Relaxed structures from a DFT study of these cases:
- an O vacancy with added 2 H near the interface of amorphous Al2O3 on bixbyite In2O3(001)
- an O vacancy near the interface of amorphous Al2O3 on bixbyite In2O3(001)

They can include metastable forms and reference structures, such as a clean host or a free molecule. Learned potentials proposed many of the starting structures, and made any amorphous part.

A periodic cell (Al44H2In48O137, charge +3, net moment 1 μB), relaxed in r2SCAN:
231
Lattice="10.1571 0 0 0 10.1571 0 0 0 26.5713" pbc="T T T"
O 6.58 4.018 0.11
O 1.995 4.575 0.223
O 3.876 9.434 0.327
In 2.664 7.726 0.834
In 0.079 4.973 0.922
In 0.204 9.772 0.998
In 7.89 2.677 1.085
In 2.724 2.799 1.136
In 5.262 5.378 1.106
In 7.562 7.705 1.071
In 5.277 0.565 1.213
O 9.3 1.184 2.049
O 1.127 6.389 2.108
O 6.294 9.085 2.086
O 4.218 4.017 2.262
O 3.957 6.766 2.25
O 9.03 8.594 2.443
O 1.692 9.099 2.37
O 3.677 1.323 2.531
O 8.768 4.108 2.467
O 6.721 6.296 2.474
O 1.415 3.555 2.644
O 6.519 1.75 2.656
In 7.811 0.071 3.229
In 2.61 5.227 3.177
In 5.449 7.764 3.539
In 9.982 2.61 3.552
In 0.444 7.722 3.579
In 4.922 2.647 3.74
In 2.643 0.096 3.872
In 7.776 5.207 3.958
O 1.296 1.597 4.746
O 3.976 8.723 4.72
O 8.763 1.153 4.814
O 1.766 6.33 4.828
O 9.095 6.749 4.834
O 6.74 9.224 4.813
O 3.557 4.078 4.901
O 6.405 3.728 5.008
O 9.195 3.95 5.244
O 6.287 6.487 5.17
O 1.201 9.06 5.17
O 4.09 1.351 5.297
In 4.997 5.09 5.979
In 7.808 2.507 6.077
In 2.555 2.606 6.066
In 0.246 5.482 6.07
In 7.719 7.838 6.095
In 0.142 0.411 6.192
In 2.609 7.819 6.17
In 5.192 9.951 6.171
H 7.867 5.244 6.74
O 6.344 1.408 7.208
O 1.418 4.029 7.189
O 3.955 6.48 7.179
O 9.167 8.992 7.199
O 8.32 5.855 7.342
O 1.713 1.268 7.55
O 3.623 9.205 7.535
O 9.114 1.674 7.609
O 1.128 6.782 7.591
O 6.408 8.755 7.59
O 4.619 4.065 7.908
In 7.775 0.109 8.43
H 4.958 4.743 8.52
In 2.535 5.384 8.492
In 0.513 2.673 8.762
In 4.87 7.829 8.763
In 5.614 2.46 8.91
In 10.038 7.901 8.853
In 2.693 0.171 9.113
In 7.834 5.277 9.326
O 3.992 1.719 9.94
O 9.134 3.644 9.874
O 3.665 6.405 9.949
O 6.444 6.843 9.851
O 1.414 8.779 9.921
O 6.847 1.172 10.018
O 1.714 4.127 9.966
O 8.779 9.232 9.977
O 6.375 4.032 10.17
O 9.281 6.469 10.264
O 4.134 9.167 10.323
O 1.266 1.374 10.352
In 7.848 2.676 11.332
In 5.272 5.625 11.331
In 5.17 0.502 11.45
In 2.689 2.688 11.39
In 0.194 4.882 11.355
In 7.753 7.841 11.353
In 2.742 7.855 11.367
In 0.178 10.026 11.398
O 4.171 4.046 12.152
O 1.272 6.456 12.326
O 6.306 9.13 12.292
O 9.217 1.387 12.422
O 6.431 1.842 12.625
O 8.781 4.144 12.632
O 6.867 6.337 12.579
O 4.08 6.883 12.702
O 9.146 8.773 12.677
O 1.737 9.216 12.689
O 1.385 3.668 12.77
O 3.639 1.33 12.859
In 2.751 5.298 13.417
In 7.7 0.152 13.495
In 4.957 2.777 13.893
In 0.462 7.73 13.871
In 10.023 2.758 13.99
In 5.526 7.76 14.01
In 7.912 5.325 14.194
In 2.567 0.108 14.346
O 3.864 4.3 14.821
O 8.952 6.999 14.899
O 7.01 8.964 14.905
O 4.18 9.085 15.019
O 1.092 1.467 15.125
O 6.752 3.591 15.085
O 8.711 1.156 15.214
O 5.849 1.259 15.163
O 2.126 6.353 15.221
O 6.129 6.14 15.251
O 9.393 4.209 15.371
O 1.126 8.971 15.45
Al 7.282 2.027 15.809
Al 8.044 8.097 15.972
Al 0.009 0.21 16.14
Al 4.803 0.202 16.085
O 3.375 1.23 16.28
Al 6.066 4.743 16.285
Al 3.125 4.967 16.314
O 1.659 3.934 16.448
Al 1.754 7.347 16.699
Al 1.941 2.149 16.795
Al 0.1 4.806 16.788
O 9.156 9.09 16.943
O 4.664 4.099 17.148
O 0.205 6.537 17.251
O 7.069 7.618 17.345
O 7.519 4.884 17.384
O 5.674 9.982 17.526
O 0.641 1.129 17.569
O 7.346 2.109 17.557
O 3.059 6.252 17.583
O 1.473 8.585 17.992
O 9.824 3.98 18.394
Al 7.506 6.315 18.405
Al 9.879 8.141 18.365
O 2.452 2.836 18.527
Al 8.055 3.492 18.455
Al 5.902 8.42 18.488
Al 4.181 3.238 18.611
Al 6.552 0.87 18.715
O 4.211 8.217 18.941
O 5.986 6.516 19.242
Al 0.754 0.724 19.309
Al 3.807 6.422 19.307
Al 2.611 8.776 19.305
O 5.026 1.832 19.378
O 8.812 6.973 19.434
Al 1.127 3.597 19.5
O 6.861 9.43 19.569
O 9.765 9.524 19.641
O 6.924 3.944 19.706
O 4.225 4.599 19.709
O 2.455 0.3 19.781
O 7.729 1.476 20.014
O 2.208 7.26 20.101
O 0.301 2.191 20.23
Al 5.92 5.298 20.606
O 1.849 4.727 20.658
Al 8.242 9.878 20.661
Al 3.958 1.024 20.773
Al 6.523 2.578 20.913
O 4.395 6.354 21.198
Al 8.519 6.835 21.241
Al 1.56 6.329 21.434
O 3.116 2.441 21.544
Al 3.647 4.237 21.512
O 5.578 1.215 21.724
Al 9.347 2.301 21.663
O 7.27 5.732 21.703
O 5.463 3.936 21.782
O 7.875 8.416 21.792
O 3.751 9.49 21.765
O 9.161 0.561 22.042
O 10.015 6.174 21.951
O 7.815 3.003 22.077
Al 4.014 7.734 22.204
O 0.252 3.4 22.613
O 2.37 7.303 22.735
Al 1.938 2.813 22.948
O 1.486 0.949 22.968
Al 6.926 4.239 23.058
O 2.857 4.468 23.117
Al 2.935 10.146 23.178
Al 6.936 8.309 23.332
Al 0.003 0.05 23.395
Al 9.957 4.988 23.363
Al 5.725 1.178 23.467
O 5.217 7.757 23.518
O 0.116 8.535 23.914
O 6.887 10.018 23.99
O 4.1 0.911 24.117
O 8.427 4.688 24.122
O 6.183 2.716 24.152
O 6.093 5.368 24.155
O 7.944 7.364 24.403
Al 1.749 7.637 24.441
O 0.878 5.849 24.51
O 2.516 9.283 24.609
O 1.738 3.015 24.732
O 9.492 1.002 24.8
Al 4.867 6.409 24.868
Al 2.444 4.798 25.03
Al 7.489 5.777 25.22
O 3.15 6.78 25.332
Al 9.448 7.747 25.347
Al 7.915 0.326 25.372
Al 0.475 2.17 25.589
Al 5.348 3.245 25.594
O 4.233 4.624 25.623
Al 3.225 0.418 25.717
O 6.056 6.765 26.265
O 0.871 8.032 26.292
O 8.605 9.11 26.292
O 4.255 1.976 26.426
O 6.95 1.148 26.534
O 8.796 6.312 26.495
O 1.598 1.084 26.555
O 9.616 3.178 26.558

A periodic cell (Al44H2In48O137, charge +3, net moment 1 μB), relaxed in r2SCAN:
231
Lattice="10.1571 0 0 0 10.1571 0 0 0 26.5713" pbc="T T T"
O 6.589 3.991 0.122
O 2.003 4.558 0.222
O 3.889 9.406 0.307
In 2.684 7.703 0.837
In 0.095 4.968 0.912
In 0.218 9.77 0.994
In 7.914 2.649 1.079
In 2.73 2.786 1.137
In 5.285 5.356 1.113
In 7.569 7.704 1.066
In 5.302 0.52 1.18
O 9.33 1.179 2.068
O 1.167 6.358 2.134
O 6.3 9.053 2.1
O 4.226 3.996 2.263
O 3.983 6.746 2.26
O 8.829 4.098 2.434
O 9.042 8.598 2.428
O 1.716 9.089 2.364
O 3.681 1.286 2.502
O 6.753 6.279 2.469
O 6.527 1.684 2.588
O 1.467 3.535 2.694
In 7.827 0.071 3.247
In 2.664 5.205 3.216
In 0.458 7.721 3.545
In 9.995 2.614 3.581
In 5.479 7.716 3.558
In 4.941 2.582 3.685
In 2.648 0.104 3.871
In 7.857 5.204 3.916
O 6.526 3.614 4.715
O 3.984 8.668 4.746
O 8.734 1.2 4.838
O 1.315 1.616 4.778
O 9.155 6.75 4.798
O 6.765 9.172 4.809
O 1.844 6.317 4.879
O 3.678 4.055 4.978
O 1.168 9.086 5.131
O 6.342 6.442 5.19
O 4.091 1.279 5.266
O 9.234 3.968 5.258
In 5.331 4.828 5.978
In 2.608 2.596 6.098
In 0.284 5.478 6.085
In 7.77 7.816 6.095
In 2.544 7.875 6.138
In 0.11 0.446 6.182
In 7.778 2.596 6.162
In 5.222 9.902 6.168
H 8 5.372 6.891
O 6.327 1.313 7.179
O 1.45 4.036 7.246
O 9.187 9.002 7.197
O 8.558 6.021 7.358
O 1.718 1.236 7.542
O 6.669 4.086 7.536
O 9.117 1.677 7.626
O 4.332 5.846 7.575
O 1.244 6.833 7.593
O 6.419 8.703 7.604
O 3.628 9.026 7.553
H 4.93 5.519 8.271
In 7.754 0.124 8.423
In 2.437 5.416 8.635
In 5.672 2.616 8.826
In 0.493 2.666 8.776
In 4.921 7.921 8.903
In 10.011 7.892 8.852
In 2.689 0.192 9.104
In 7.747 5.206 9.225
O 3.998 1.839 9.825
O 9.107 3.649 9.872
O 6.422 6.816 9.873
O 1.389 8.795 9.92
O 6.824 1.251 9.975
O 1.663 4.127 10.028
O 3.615 6.503 9.998
O 8.748 9.237 9.969
O 9.223 6.446 10.22
O 6.343 4.052 10.328
O 4.101 9.265 10.349
O 1.274 1.38 10.351
In 7.821 2.707 11.342
In 7.752 7.824 11.349
In 5.201 0.589 11.407
In 2.679 2.698 11.396
In 0.125 4.904 11.374
In 5.26 5.628 11.379
In 2.708 7.901 11.407
In 0.151 10.041 11.386
O 4.119 4.069 12.177
O 6.301 9.161 12.243
O 1.233 6.476 12.334
O 9.2 1.401 12.411
O 6.425 1.859 12.648
O 6.842 6.378 12.621
O 8.749 4.158 12.66
O 4.052 6.904 12.72
O 9.133 8.777 12.669
O 1.705 9.253 12.699
O 3.638 1.345 12.836
O 1.351 3.678 12.775
In 2.711 5.305 13.426
In 7.687 0.158 13.478
In 4.937 2.79 13.905
In 0.44 7.748 13.885
In 10.002 2.768 13.996
In 5.514 7.773 14.008
In 7.893 5.341 14.221
In 2.559 0.13 14.347
O 3.845 4.314 14.826
O 8.935 7.016 14.914
O 6.996 8.979 14.897
O 4.167 9.1 15.016
O 1.081 1.482 15.129
O 6.736 3.603 15.092
O 8.698 1.165 15.206
O 5.831 1.274 15.171
O 2.105 6.364 15.227
O 6.106 6.154 15.271
O 9.379 4.218 15.384
O 1.117 8.988 15.453
Al 7.271 2.035 15.807
Al 8.026 8.119 15.976
Al -0.001 0.223 16.141
Al 4.791 0.211 16.089
O 3.362 1.24 16.279
Al 6.051 4.752 16.297
Al 3.116 4.974 16.321
O 1.649 3.944 16.457
Al 1.748 7.354 16.706
Al 1.929 2.158 16.798
Al 0.092 4.816 16.797
O 9.145 9.104 16.945
O 4.652 4.099 17.153
O 0.198 6.547 17.259
O 7.061 7.628 17.349
O 7.511 4.89 17.389
O 5.667 9.987 17.526
O 0.632 1.136 17.572
O 7.344 2.113 17.556
O 3.056 6.26 17.586
O 1.467 8.592 17.997
O 9.818 3.987 18.401
Al 7.499 6.323 18.405
Al 9.871 8.147 18.364
O 2.445 2.836 18.531
Al 8.051 3.496 18.455
Al 5.894 8.428 18.489
Al 4.174 3.236 18.614
Al 6.55 0.873 18.714
O 4.207 8.222 18.944
O 5.976 6.513 19.239
Al 0.751 0.725 19.31
Al 3.813 6.423 19.309
Al 2.606 8.775 19.311
O 5.022 1.83 19.376
O 8.805 6.976 19.434
Al 1.122 3.598 19.504
O 6.855 9.432 19.57
O 9.761 9.526 19.64
O 6.92 3.941 19.708
O 4.222 4.597 19.712
O 2.452 0.299 19.785
O 7.728 1.474 20.013
O 2.208 7.257 20.103
O 0.3 2.191 20.233
Al 5.921 5.295 20.607
O 1.848 4.723 20.665
Al 8.239 9.877 20.66
Al 3.96 1.02 20.771
Al 6.525 2.576 20.913
O 4.398 6.349 21.2
Al 8.522 6.831 21.24
Al 1.562 6.325 21.435
O 3.121 2.438 21.542
Al 3.651 4.234 21.513
O 5.581 1.212 21.721
Al 9.352 2.296 21.668
O 7.271 5.731 21.702
O 5.466 3.933 21.783
O 7.877 8.412 21.789
O 3.756 9.481 21.761
O 9.165 0.554 22.04
O 10.017 6.169 21.953
O 7.819 2.999 22.077
Al 4.019 7.727 22.207
O 0.258 3.39 22.62
O 2.375 7.295 22.738
Al 1.947 2.804 22.945
O 1.495 0.938 22.958
Al 6.928 4.231 23.061
O 2.865 4.461 23.12
Al 2.943 10.135 23.175
Al 6.94 8.299 23.328
Al 0.015 0.036 23.385
Al 9.963 4.981 23.363
Al 5.731 1.171 23.464
O 5.222 7.749 23.522
O 0.126 8.523 23.915
O 6.896 10.009 23.977
O 4.109 0.897 24.114
O 6.186 2.711 24.149
O 8.433 4.683 24.12
O 6.101 5.363 24.157
O 7.951 7.361 24.403
Al 1.758 7.625 24.444
O 0.887 5.837 24.513
O 2.52 9.273 24.605
O 1.759 2.996 24.73
O 9.508 0.99 24.788
Al 4.875 6.397 24.873
Al 2.457 4.781 25.028
Al 7.499 5.775 25.216
O 3.159 6.766 25.335
Al 9.459 7.739 25.347
Al 7.932 0.313 25.352
Al 0.49 2.155 25.58
Al 5.358 3.224 25.601
O 4.246 4.609 25.629
Al 3.233 0.406 25.713
O 6.067 6.75 26.268
O 0.883 8.014 26.299
O 8.619 9.104 26.286
O 4.261 1.956 26.424
O 6.963 1.139 26.502
O 9.632 3.163 26.545
O 8.807 6.306 26.494
O 1.607 1.069 26.552

A periodic cell (Al44H2In48O137, charge +3, net moment 1 μB), relaxed in r2SCAN:
231
Lattice="10.1571 0 0 0 10.1571 0 0 0 26.5713" pbc="T T T"
O 6.578 3.998 0.13
O 1.999 4.556 0.22
O 3.887 9.417 0.321
In 0.095 4.973 0.928
In 2.677 7.712 0.855
In 0.221 9.772 1.012
In 7.904 2.662 1.091
In 2.731 2.79 1.147
In 5.282 5.371 1.125
In 7.582 7.707 1.078
In 5.294 0.536 1.207
O 9.323 1.187 2.061
O 1.163 6.385 2.117
O 6.312 9.067 2.101
O 4.213 4.01 2.262
O 3.983 6.757 2.274
O 9.057 8.601 2.44
O 1.716 9.097 2.381
O 3.682 1.299 2.528
O 8.802 4.112 2.453
O 6.752 6.29 2.47
O 6.527 1.704 2.62
O 1.449 3.555 2.672
In 7.832 0.069 3.248
In 2.638 5.222 3.218
In 9.995 2.632 3.566
In 0.472 7.722 3.589
In 5.499 7.736 3.566
In 4.934 2.622 3.71
In 2.661 0.085 3.898
In 7.824 5.22 3.951
O 4.014 8.684 4.736
O 8.763 1.206 4.815
O 1.311 1.614 4.757
O 6.449 3.683 4.792
O 9.115 6.778 4.803
O 6.782 9.201 4.834
O 1.758 6.297 4.859
O 3.645 4.085 4.958
O 6.331 6.468 5.187
O 1.245 9.057 5.186
O 4.081 1.316 5.284
O 9.237 3.994 5.253
In 2.574 2.638 6.058
In 7.808 2.606 6.077
In 5.198 4.971 6.055
In 2.671 7.739 6.149
In 7.761 7.806 6.148
In 0.132 0.436 6.165
In 0.184 5.557 6.168
In 5.221 9.945 6.158
H 7.581 5.034 7.033
O 6.345 1.437 7.157
O 1.424 4.05 7.231
O 9.16 9.107 7.183
O 4.072 6.292 7.253
O 6.939 4.355 7.38
O 1.692 1.286 7.537
O 8.677 6.295 7.536
O 3.626 9.123 7.522
O 9.091 1.729 7.623
O 1.269 6.852 7.614
O 6.399 8.781 7.604
In 7.741 0.165 8.414
In 2.549 5.426 8.529
In 0.47 2.702 8.749
In 5.695 2.712 8.741
In 4.885 7.824 8.759
In 9.91 7.817 8.764
In 2.579 0.081 9.024
H 3.212 2.637 9.051
In 7.818 5.336 9.257
O 3.802 2.025 9.52
O 9.123 3.686 9.884
O 6.42 6.876 9.881
O 1.313 8.742 9.894
O 6.676 1.27 9.955
O 1.731 4.126 9.985
O 3.631 6.505 9.985
O 8.708 9.246 9.954
O 6.375 4.082 10.223
O 1.284 1.371 10.335
O 4.076 9.335 10.291
O 9.241 6.484 10.366
In 7.807 2.72 11.315
In 5.245 5.643 11.316
In 0.128 10.017 11.341
In 0.154 4.908 11.37
In 7.752 7.822 11.363
In 2.702 7.905 11.363
In 5.23 0.495 11.455
In 2.61 2.687 11.458
O 4.13 4.048 12.133
O 1.26 6.474 12.343
O 6.311 9.122 12.293
O 9.187 1.398 12.373
O 6.43 1.846 12.628
O 6.822 6.347 12.611
O 8.749 4.142 12.652
O 4.056 6.917 12.691
O 9.132 8.789 12.676
O 1.706 9.257 12.668
O 3.656 1.329 12.773
O 1.339 3.697 12.794
In 2.74 5.329 13.417
In 7.71 0.148 13.493
In 4.955 2.794 13.882
In 0.44 7.749 13.867
In 9.978 2.76 13.989
In 5.519 7.75 14.009
In 7.889 5.333 14.205
In 2.551 0.111 14.334
O 3.834 4.286 14.805
O 8.935 7.008 14.895
O 6.997 8.971 14.907
O 4.173 9.101 14.986
O 1.079 1.476 15.103
O 6.734 3.598 15.085
O 8.698 1.168 15.2
O 5.832 1.268 15.151
O 2.142 6.357 15.234
O 6.101 6.143 15.274
O 9.368 4.21 15.379
O 1.114 8.985 15.433
Al 7.265 2.032 15.803
Al 8.034 8.106 15.974
Al 0.007 0.214 16.132
Al 4.795 0.202 16.074
O 3.36 1.229 16.25
Al 6.063 4.744 16.305
Al 3.117 4.961 16.311
O 1.644 3.935 16.441
Al 1.753 7.324 16.718
Al 1.934 2.155 16.785
Al 0.085 4.8 16.793
O 9.153 9.098 16.936
O 4.651 4.09 17.139
O 0.193 6.534 17.245
O 7.074 7.618 17.349
O 7.518 4.88 17.393
O 7.334 2.108 17.549
O 5.663 9.977 17.517
O 0.64 1.13 17.558
O 3.046 6.232 17.598
O 1.471 8.579 17.987
O 9.818 3.976 18.397
Al 7.513 6.315 18.411
Al 9.873 8.147 18.363
O 2.447 2.836 18.518
Al 8.05 3.479 18.463
Al 5.897 8.413 18.49
Al 4.176 3.237 18.613
Al 6.54 0.868 18.71
O 4.203 8.208 18.933
O 5.993 6.519 19.245
Al 0.753 0.729 19.304
Al 3.793 6.416 19.319
Al 2.607 8.774 19.306
O 5.016 1.824 19.369
O 8.818 6.977 19.435
Al 1.126 3.599 19.501
O 6.853 9.433 19.565
O 9.761 9.531 19.63
O 6.917 3.942 19.706
O 4.228 4.597 19.709
O 2.453 0.299 19.774
O 7.725 1.481 20
O 2.2 7.262 20.105
O 0.301 2.192 20.227
Al 5.923 5.301 20.61
O 1.852 4.731 20.652
Al 8.239 9.881 20.658
Al 3.96 1.02 20.773
Al 6.527 2.58 20.916
O 4.395 6.356 21.195
Al 8.526 6.836 21.245
Al 1.566 6.327 21.444
O 3.119 2.44 21.536
Al 3.653 4.232 21.513
O 5.583 1.217 21.721
Al 9.357 2.301 21.67
O 7.277 5.732 21.7
O 5.467 3.937 21.783
O 7.877 8.418 21.787
O 3.754 9.488 21.76
O 9.166 0.559 22.035
O 10.02 6.173 21.956
O 7.821 3.001 22.076
Al 4.021 7.733 22.211
O 0.26 3.4 22.611
O 2.378 7.302 22.742
Al 1.944 2.808 22.946
O 1.493 0.944 22.955
Al 6.931 4.234 23.067
O 2.859 4.465 23.111
Al 2.942 10.143 23.178
Al 6.942 8.31 23.333
Al 0.011 0.046 23.39
Al 9.966 4.986 23.369
Al 5.732 1.178 23.468
O 5.225 7.756 23.521
O 0.128 8.533 23.915
O 6.898 10.019 23.982
O 4.108 0.908 24.113
O 8.435 4.688 24.123
O 6.186 2.719 24.152
O 6.105 5.375 24.154
O 7.956 7.37 24.402
O 0.892 5.843 24.511
Al 1.761 7.634 24.454
O 2.525 9.281 24.608
O 1.749 3.003 24.727
O 9.503 1.002 24.79
Al 4.875 6.398 24.881
Al 2.454 4.787 25.033
Al 7.501 5.787 25.218
O 3.161 6.775 25.341
Al 7.928 0.324 25.366
Al 9.46 7.752 25.352
Al 0.485 2.165 25.592
Al 5.355 3.229 25.608
O 4.244 4.613 25.616
Al 3.234 0.413 25.721
O 6.07 6.754 26.27
O 0.887 8.028 26.294
O 8.619 9.113 26.292
O 4.258 1.961 26.43
O 6.954 1.149 26.515
O 8.811 6.314 26.494
O 1.605 1.077 26.558
O 9.624 3.175 26.555

A periodic cell (Al44H2In48O137, charge +2), relaxed in r2SCAN:
231
Lattice="10.1571 0 0 0 10.1571 0 0 0 26.5713" pbc="T T T"
O 9.61 3.177 0.06
O 6.581 4.006 0.141
O 1.982 4.571 0.214
O 3.874 9.412 0.328
In 2.668 7.708 0.882
In 0.105 4.971 0.995
In 0.22 9.742 1.002
In 7.87 2.662 1.138
In 2.741 2.813 1.136
In 5.261 5.382 1.123
In 7.575 7.71 1.089
In 5.274 0.531 1.228
O 9.303 1.142 2.032
O 1.178 6.391 2.148
O 6.3 9.062 2.115
O 4.204 4.014 2.257
O 3.983 6.76 2.287
O 9.051 8.603 2.448
O 1.714 9.119 2.395
O 3.654 1.315 2.525
O 6.745 6.281 2.459
O 6.505 1.697 2.628
O 1.43 3.585 2.65
O 8.818 4.051 2.617
In 7.815 0.068 3.283
In 2.662 5.224 3.279
In 10.061 2.493 3.484
In 0.478 7.749 3.613
In 5.498 7.731 3.594
In 4.903 2.634 3.732
In 2.664 0.113 3.942
In 7.754 5.237 3.985
O 4.012 8.689 4.738
O 8.757 1.325 4.805
O 1.329 1.683 4.814
O 6.432 3.655 4.79
O 9.132 6.766 4.788
O 6.798 9.19 4.846
O 1.782 6.356 4.868
O 3.663 4.112 4.969
O 6.324 6.451 5.191
O 1.244 9.102 5.198
O 4.077 1.306 5.274
O 8.881 4.249 5.752
In 0.134 0.48 6.219
In 7.626 2.52 6.189
In 2.655 2.664 6.186
In 5.239 4.937 6.159
In 0.264 5.698 6.233
In 2.69 7.786 6.203
In 7.762 7.782 6.19
In 5.204 9.911 6.192
H 8.361 4.738 6.431
O 6.247 1.313 7.216
O 1.348 4.088 7.184
O 4.06 6.316 7.237
O 9.164 9.11 7.174
O 6.66 4.117 7.546
O 8.704 6.337 7.546
O 3.627 9.168 7.545
O 1.7 1.3 7.567
O 9.068 1.708 7.609
O 6.393 8.714 7.609
H 4.014 3.449 7.701
O 1.323 6.894 7.665
In 7.718 0.14 8.436
In 2.582 5.349 8.513
In 0.457 2.708 8.755
In 5.548 2.697 8.823
In 4.856 7.799 8.789
In 9.905 7.81 8.806
In 2.648 0.167 9.112
In 7.722 5.263 9.12
O 9.084 3.683 9.846
O 6.77 1.297 9.941
O 3.976 1.768 9.906
O 6.398 6.839 9.863
O 1.309 8.774 9.897
O 1.68 4.136 9.963
O 3.615 6.421 9.987
O 8.697 9.223 9.955
O 1.224 1.383 10.335
O 6.337 4.078 10.305
O 9.166 6.444 10.331
O 4.071 9.186 10.312
In 7.779 2.73 11.299
In 0.11 4.903 11.33
In 5.239 5.63 11.332
In 7.711 7.809 11.332
In 2.668 7.866 11.344
In 0.106 10.023 11.338
In 5.164 0.554 11.358
In 2.646 2.692 11.37
O 4.102 4.061 12.163
O 6.264 9.158 12.24
O 1.218 6.46 12.337
O 9.163 1.401 12.379
O 6.396 1.848 12.62
O 6.793 6.379 12.632
O 1.331 3.677 12.748
O 8.733 4.145 12.652
O 4.018 6.904 12.699
O 9.089 8.788 12.661
O 1.673 9.235 12.671
O 3.605 1.336 12.839
In 7.652 0.166 13.447
In 2.706 5.301 13.404
In 0.402 7.761 13.836
In 4.916 2.784 13.863
In 9.973 2.761 13.955
In 5.489 7.771 13.975
In 7.874 5.34 14.195
In 2.537 0.115 14.309
O 3.841 4.311 14.82
O 8.92 7.012 14.904
O 6.968 8.987 14.883
O 4.143 9.097 15.014
O 1.061 1.475 15.11
O 6.721 3.607 15.081
O 8.676 1.163 15.196
O 5.805 1.286 15.17
O 2.111 6.34 15.238
O 6.094 6.173 15.278
O 9.365 4.21 15.375
O 1.099 8.967 15.44
Al 7.252 2.039 15.793
Al 7.997 8.118 15.952
Al 4.767 0.215 16.076
Al 10.135 0.222 16.116
O 3.339 1.234 16.291
Al 6.021 4.753 16.271
Al 3.095 4.988 16.303
O 1.636 3.941 16.459
Al 1.726 7.365 16.678
Al 1.908 2.155 16.778
Al 0.08 4.818 16.776
O 9.124 9.102 16.928
O 4.633 4.106 17.153
O 0.181 6.55 17.252
O 7.043 7.644 17.346
O 7.48 4.896 17.381
O 5.644 9.999 17.523
O 0.61 1.134 17.557
O 7.329 2.116 17.552
O 3.039 6.264 17.59
O 1.447 8.595 17.988
Al 9.849 8.147 18.343
Al 8.028 3.512 18.436
O 9.797 3.996 18.393
Al 7.472 6.33 18.391
O 2.423 2.832 18.534
Al 5.874 8.442 18.477
Al 4.15 3.239 18.605
Al 6.534 0.88 18.708
O 4.192 8.229 18.947
O 5.954 6.512 19.237
Al 0.734 0.727 19.294
Al 3.8 6.426 19.298
Al 2.586 8.776 19.297
O 5.007 1.838 19.386
O 8.78 6.979 19.426
Al 1.1 3.603 19.493
O 6.836 9.437 19.568
O 9.74 9.528 19.632
O 6.909 3.94 19.709
O 4.205 4.595 19.715
O 2.432 0.297 19.787
O 7.71 1.472 20.023
O 2.192 7.264 20.102
O 0.279 2.191 20.222
Al 5.902 5.293 20.604
O 1.827 4.727 20.663
Al 8.223 9.879 20.658
Al 3.938 1.024 20.774
Al 6.503 2.577 20.912
O 4.381 6.353 21.201
Al 8.501 6.834 21.231
Al 1.545 6.333 21.431
Al 3.629 4.235 21.512
O 3.098 2.438 21.552
O 5.561 1.215 21.732
Al 9.328 2.299 21.653
O 7.254 5.732 21.703
O 5.447 3.936 21.788
O 7.861 8.415 21.793
O 3.739 9.49 21.773
O 9.997 6.179 21.948
O 9.15 0.56 22.046
O 7.797 2.999 22.079
Al 4.005 7.733 22.208
O 0.234 3.402 22.602
O 2.359 7.302 22.738
O 1.476 0.95 22.981
Al 1.916 2.813 22.952
Al 6.914 4.234 23.064
O 2.844 4.463 23.124
Al 2.927 10.148 23.186
Al 6.935 8.3 23.341
Al 10.147 0.059 23.407
Al 9.946 4.989 23.36
Al 5.719 1.173 23.474
O 5.214 7.749 23.522
O 0.113 8.546 23.932
O 6.884 10.01 23.997
O 4.094 0.908 24.126
O 8.423 4.678 24.13
O 6.178 2.712 24.162
O 6.094 5.362 24.168
O 7.948 7.351 24.41
Al 1.75 7.634 24.449
O 0.862 5.862 24.506
O 2.518 9.275 24.614
O 1.699 3.026 24.734
O 9.48 1.016 24.813
Al 4.866 6.4 24.878
Al 2.437 4.801 25.031
Al 7.491 5.769 25.235
O 3.147 6.761 25.329
Al 7.911 0.32 25.383
Al 9.455 7.729 25.355
Al 0.457 2.181 25.623
Al 5.354 3.228 25.616
O 4.233 4.605 25.634
Al 3.222 0.409 25.729
O 6.058 6.757 26.27
O 0.881 8.015 26.306
O 8.609 9.099 26.291
O 4.256 1.958 26.434
O 6.943 1.148 26.535
O 8.803 6.298 26.518
O 1.594 1.083 26.558
